Relaxed structures from a DFT study of these cases:
- interstitial C in Ta2Si (I4/mcm)
- off-center C on Ta's site in Ta2Si (I4/mcm)
- C on Si's site in Ta2Si (I4/mcm)

They can include metastable forms and reference structures, such as a clean host or a free molecule. Learned potentials proposed many of the starting structures, and made any amorphous part.

A periodic cell (CSi63Ta128), relaxed in r2SCAN:
192
Lattice="-12.3327 0 -10.1034 0 -12.3327 10.1034 -12.3327 0 10.1034" pbc="T T T"
Si -12.333 0 -8.928
Ta -13.284 -1.969 -7.543
Ta -10.363 -0.951 -7.543
C -12.333 0 -6.315
Ta -13.311 -4.078 -5.051
Ta -11.381 -1.969 -5.086
Ta -14.302 -0.951 -5.086
Ta -8.254 -0.978 -5.051
Si -12.332 -6.164 -3.789
Si -15.403 -3.052 -3.805
Si -9.281 -3.07 -3.805
Si -18.497 0 -3.789
Si -6.169 0 -3.789
Si -12.333 0 -3.701
Ta -10.259 -7.173 -2.527
Ta -8.245 -5.154 -2.528
Ta -14.411 -5.145 -2.534
Ta -17.487 -4.088 -2.528
Ta -11.331 -4.083 -2.526
Ta -13.344 -2.08 -2.518
Ta -7.187 -2.078 -2.534
Ta -16.416 -1.002 -2.526
Ta -10.253 -1.011 -2.518
Ta -4.091 -1.01 -2.526
Si -12.338 -6.166 -1.263
Si -15.418 -3.081 -1.262
Si -9.252 -3.086 -1.262
Si -6.166 -0.006 -1.263
Si -12.333 0 -1.244
Ta -13.344 -10.253 -0.007
Ta -11.331 -8.249 0.001
Ta -14.411 -7.187 0.009
Ta -8.245 -7.179 0.003
Ta -16.421 -5.162 0
Ta -10.259 -5.159 0.001
Ta -19.511 -4.088 0.003
Ta -13.342 -4.091 0
Ta -7.17 -4.089 0
Ta -17.492 -2.073 0.001
Ta -11.324 -2.076 0.007
Ta -5.145 -2.078 0.009
Ta -20.582 -1.002 0.001
Ta -14.409 -1.009 0.007
Ta -8.242 -1.01 0
Ta -2.08 -1.011 -0.007
Si -15.403 -9.281 1.279
Si -9.281 -9.263 1.279
Si -18.499 -6.166 1.266
Si -12.332 -6.169 1.263
Si -6.166 -6.166 1.266
Si -21.595 -3.052 1.279
Si -15.417 -3.087 1.265
Si -9.246 -3.085 1.265
Si -3.052 -3.07 1.279
Si -18.501 0 1.263
Si -12.333 0 1.272
Si -6.164 0 1.263
Ta -17.484 -10.261 2.535
Ta -13.311 -8.254 2.525
Ta -19.502 -8.242 2.526
Ta -7.193 -8.247 2.527
Ta -16.418 -7.193 2.527
Ta -10.261 -7.181 2.535
Ta -4.09 -7.17 2.526
Ta -14.41 -5.166 2.528
Ta -8.242 -5.163 2.526
Ta -2.071 -5.152 2.535
Ta -20.58 -5.14 2.527
Ta -17.495 -4.09 2.526
Ta -11.324 -4.095 2.527
Ta -5.14 -4.086 2.527
Ta -19.514 -2.071 2.535
Ta -13.341 -2.079 2.529
Ta -7.166 -2.077 2.528
Ta -16.427 -1.009 2.527
Ta -10.254 -1.008 2.529
Ta -4.078 -0.978 2.525
Ta -14.302 -11.381 2.56
Ta -11.381 -10.363 2.56
Si -15.383 -9.282 3.789
Si -9.282 -9.282 3.789
Si -18.499 -6.166 3.789
Si -12.333 -6.17 3.789
Si -6.166 -6.166 3.789
Si -21.615 -3.05 3.789
Si -15.419 -3.087 3.789
Si -9.246 -3.087 3.789
Si -3.05 -3.05 3.789
Si -18.503 0 3.789
Si -12.333 0 3.789
Si -6.162 0 3.789
Ta -10.363 -11.381 5.017
Ta -13.284 -10.363 5.017
Ta -19.499 -10.256 5.05
Ta -7.181 -10.261 5.043
Ta -14.404 -7.181 5.043
Ta -2.077 -7.166 5.05
Ta -22.594 -5.152 5.043
Ta -10.256 -5.166 5.05
Ta -17.499 -2.077 5.05
Ta -11.324 -2.079 5.049
Ta -5.152 -2.071 5.043
Ta -14.411 -1.008 5.049
Ta -16.411 -11.354 5.053
Ta -11.354 -8.254 5.053
Ta -17.472 -8.247 5.051
Ta -5.163 -8.242 5.051
Ta -20.575 -7.17 5.051
Ta -8.247 -7.193 5.051
Ta -16.423 -5.163 5.051
Ta -4.086 -5.14 5.051
Ta -19.526 -4.086 5.051
Ta -13.341 -4.095 5.05
Ta -7.17 -4.09 5.051
Ta -8.238 -1.009 5.05
Si -15.385 -9.263 6.299
Si -9.263 -9.281 6.299
Si -21.578 -9.248 6.312
Si -3.085 -9.246 6.312
Si -18.499 -6.166 6.312
Si -12.333 -6.169 6.315
Si -6.166 -6.166 6.312
Si -15.42 -3.085 6.312
Si -9.248 -3.087 6.312
Si -12.333 0 6.306
Ta -20.575 -11.323 7.578
Ta -14.413 -11.322 7.585
Ta -8.249 -11.331 7.577
Ta -17.478 -10.254 7.569
Ta -11.322 -10.253 7.585
Ta -5.159 -10.259 7.577
Ta -19.503 -8.244 7.577
Ta -13.334 -8.249 7.577
Ta -7.179 -8.245 7.575
Ta -1.01 -8.242 7.578
Ta -16.42 -7.179 7.575
Ta -10.254 -7.187 7.569
Ta -4.089 -7.17 7.577
Ta -14.406 -5.159 7.577
Ta -8.244 -5.162 7.577
Ta -17.495 -4.089 7.577
Ta -11.323 -4.091 7.578
Ta -13.341 -2.076 7.57
Ta -7.173 -2.073 7.577
Ta -10.257 -1.009 7.57
Si -18.499 -12.327 8.84
Si -9.247 -9.252 8.842
Si -3.086 -9.252 8.839
Si -21.585 -9.247 8.839
Si -15.413 -9.247 8.842
Si -18.499 -6.166 8.84
Si -12.327 -6.166 8.84
Si -6.166 -6.166 8.84
Si -15.413 -3.086 8.839
Si -9.247 -3.081 8.839
Si -12.333 0 8.821
Ta -22.585 -11.322 10.096
Ta -16.423 -11.323 10.103
Ta -10.257 -11.324 10.111
Ta -4.083 -11.331 10.104
Ta -19.52 -10.254 10.112
Ta -13.341 -10.257 10.111
Ta -7.173 -10.259 10.104
Ta -17.495 -8.244 10.104
Ta -11.323 -8.242 10.103
Ta -5.154 -8.245 10.106
Ta -14.406 -7.173 10.104
Ta -8.244 -7.17 10.104
Ta -16.42 -5.154 10.106
Ta -10.254 -5.145 10.112
Ta -13.334 -4.083 10.104
Ta -11.322 -2.08 10.096
Si -15.42 -9.248 11.369
Si -9.248 -9.246 11.369
Si -12.333 -6.164 11.366
Ta -20.587 -11.354 12.628
Ta -14.411 -11.324 12.632
Ta -8.238 -11.324 12.631
Ta -17.499 -10.256 12.631
Ta -11.324 -10.254 12.632
Ta -13.341 -8.238 12.631
Ta -10.256 -7.166 12.631
Ta -11.354 -4.078 12.628
Si -15.419 -9.246 13.892
Si -9.246 -9.246 13.892
Si -12.333 -6.162 13.892
Ta -16.427 -11.324 15.154
Ta -10.254 -11.324 15.152
Ta -13.341 -10.254 15.152
Ta -11.324 -8.238 15.154
Ta -14.409 -11.324 17.674
Ta -11.324 -10.257 17.674
